Relaxed crystal structures

HoOs2 (P63/mmc), relaxed in r2SCAN:
{"group": "P6_3/mmc", "cell": {"a": 5.255, "c": 8.858}, "sites": [["Ho", "4f", "1/3", "2/3", 0.0656], ["Os", "2a", 0, 0, 0], ["Os", "6h", 0.8285, 0.657, 0.25]]}

ReOs3 (P63/mmc), relaxed in r2SCAN:
{"group": "P6_3/mmc", "cell": {"a": 5.493, "c": 4.333}, "sites": [["Re", "2c", "1/3", "2/3", 0.25], ["Os", "6h", 0.8327, 0.6654, 0.25]]}

PaOs (Cmcm), relaxed in r2SCAN:
{"group": "Cmcm", "cell": {"a": 3.791, "b": 11.359, "c": 3.916}, "sites": [["Pa", "4c", 0, 0.137, 0.25], ["Os", "4c", 0, 0.4001, 0.25]]}

PaOs (Pm-3m), relaxed in r2SCAN:
{"group": "Pm-3m", "cell": {"a": 3.433}, "sites": [["Pa", "1a", 0, 0, 0], ["Os", "1b", 0.5, 0.5, 0.5]]}

Zr54Os17 (Immm), relaxed in r2SCAN:
{"group": "Immm", "cell": {"a": 13.985, "b": 14.266, "c": 14.729}, "sites": [["Zr", "4e", 0.3903, 0, 0], ["Zr", "4g", 0, 0.3944, 0], ["Zr", "4i", 0, 0, 0.3568], ["Zr", "8l", 0, 0.1933, 0.0987], ["Zr", "8l", 0, 0.3206, 0.4059], ["Zr", "8m", 0.1077, 0, 0.1706], ["Zr", "8m", 0.3996, 0, 0.3332], ["Zr", "8n", 0.1792, 0.1092, 0], ["Zr", "8n", 0.3752, 0.3908, 0], ["Zr", "16o", 0.116, 0.1829, 0.2837], ["Zr", "16o", 0.1933, 0.3186, 0.1068], ["Zr", "16o", 0.1928, 0.3868, 0.3216], ["Os", "2a", 0, 0, 0], ["Os", "4f", 0.1925, 0.5, 0], ["Os", "4j", 0.5, 0, 0.1625], ["Os", "8l", 0, 0.3333, 0.2185], ["Os", "8m", 0.2003, 0, 0.3359], ["Os", "8n", 0.3266, 0.2134, 0]]}
